Relaxed structures: P63/mmc NiAs(10-10) on Pnma YAlO3(100)

2 cells of NiAs(10-10) on 1 of YAlO3(100), with [0001] along [001]; the film is strained by +3.4% and +2.4% in the plane and −2.7% along its normal. The learned potential PET-MAD placed the film on the substrate, for up to three pairs of terminations. DFT then relaxed up to 6 Å on each side of the interface, with the rest of the substrate held and the rest of the film rigid, and the same atoms of each slab alone.

The interface (14 Al, 16 As, 16 Ni, 42 O and 14 Y atoms), relaxed in r2SCAN+rVV10:
102
Lattice="5.168 0 0 0 7.3587 0 0 0 43.2" pbc="T T F"
O 3.519 0.122 6.512
O 3.518 3.56 6.51
O 0.43 1.84 7.232
Y 2.726 5.521 7.164
O 4.953 5.519 7.437
Al 5.046 0.093 7.513
Al 5.045 3.587 7.512
Y 2.62 1.843 7.591
O 1.501 3.975 8.47
O 1.502 7.061 8.471
O 4.131 0.306 9.069
O 4.129 3.371 9.067
Y 0.118 5.519 9.78
O 2.152 1.84 9.958
Al 2.581 0.017 10.069
Al 2.581 3.662 10.069
O 3.006 5.519 10.153
Y 5.117 1.84 10.397
O 1.078 4.005 11.192
O 1.078 7.032 11.193
O 3.65 0.322 11.651
O 3.65 3.357 11.651
Y 2.523 5.519 12.473
O 0.429 1.84 12.638
Al 0 0 12.749
Al 0 3.679 12.749
O 4.739 5.519 12.861
Y 2.645 1.84 13.026
O 1.518 4.001 13.847
O 1.518 7.037 13.847
O 4.102 0.322 14.306
O 4.102 3.357 14.306
Y 0.061 5.519 15.127
O 2.155 1.84 15.292
Al 2.584 0 15.403
Al 2.584 3.679 15.403
O 3.013 5.519 15.515
Y 5.107 1.84 15.68
O 1.066 4.001 16.501
O 1.066 7.037 16.501
O 3.65 0.322 16.96
O 3.65 3.357 16.96
Y 2.523 5.519 17.781
O 0.429 1.84 17.946
Al 0 0 18.058
Al 0 3.679 18.058
O 4.739 5.519 18.169
Y 2.645 1.84 18.334
O 1.528 4 19.14
O 1.528 7.038 19.14
O 4.101 0.318 19.632
O 4.101 3.361 19.632
Y 0.048 5.519 20.403
O 2.16 1.84 20.622
Al 2.583 3.683 20.732
Al 2.583 7.355 20.731
O 3.011 5.519 20.855
Y 5.073 1.84 21.021
O 1.034 3.984 21.732
O 1.034 7.054 21.732
O 3.635 0.327 22.364
O 3.635 3.353 22.364
Y 2.532 5.519 23.174
O 0.299 1.839 23.313
Al 0.095 3.756 23.277
Al 0.095 7.282 23.277
O 4.734 5.519 23.469
Y 2.489 1.84 23.772
O 1.594 3.843 24.323
O 1.594 7.195 24.323
As 4.361 0.041 26.059
As 4.361 3.63 26.059
Ni 0.502 5.515 27.007
Ni 0.506 1.836 27.11
Ni 3.156 1.835 27.096
Ni 3.182 5.515 27.086
As 1.827 3.689 27.769
As 1.827 7.341 27.769
As 4.47 5.514 29.031
As 4.409 1.835 29.074
Ni 0.554 0.001 29.976
Ni 0.554 3.669 29.976
Ni 3.118 3.697 29.962
Ni 3.118 7.332 29.962
As 1.835 1.835 30.932
As 1.835 5.514 30.932
As 4.418 3.675 31.999
As 4.418 7.354 31.999
Ni 0.531 1.833 32.97
Ni 3.136 1.839 32.97
Ni 0.531 5.513 32.97
Ni 3.136 5.518 32.97
As 1.833 3.675 33.862
As 1.833 7.354 33.862
As 4.416 1.834 35.132
As 4.416 5.513 35.132
Ni 0.594 3.67 35.823
Ni 3.069 3.678 35.823
Ni 0.594 7.349 35.823
Ni 3.069 7.357 35.823
As 1.833 1.834 36.833
As 1.833 5.513 36.833

The strained slab of P63/mmc NiAs(10-10) alone (16 As and 16 Ni atoms), relaxed in r2SCAN+rVV10:
32
Lattice="5.168 0 0 0 7.3587 0 0 0 24" pbc="T T F"
As 4.323 3.671 6.571
As 4.329 7.351 6.572
Ni 0.407 1.834 7.611
Ni 3.078 1.829 7.607
Ni 0.406 5.51 7.605
Ni 3.077 5.512 7.611
As 1.744 3.672 8.303
As 1.74 7.35 8.303
As 4.323 1.832 9.574
As 4.33 5.511 9.572
Ni 0.462 3.674 10.506
Ni 3.023 3.672 10.506
Ni 3.023 7.348 10.505
Ni 0.462 7.356 10.507
As 1.743 1.833 11.465
As 1.743 5.512 11.465
As 4.327 3.673 12.531
As 4.327 7.352 12.531
Ni 0.44 1.831 13.502
Ni 3.045 1.837 13.503
Ni 0.44 5.51 13.502
Ni 3.045 5.516 13.503
As 1.742 3.673 14.395
As 1.742 7.352 14.395
As 4.325 1.831 15.665
As 4.325 5.511 15.665
Ni 0.502 3.668 16.355
Ni 2.978 3.676 16.355
Ni 0.502 7.347 16.355
Ni 2.978 7.355 16.355
As 1.741 1.832 17.366
As 1.741 5.511 17.366
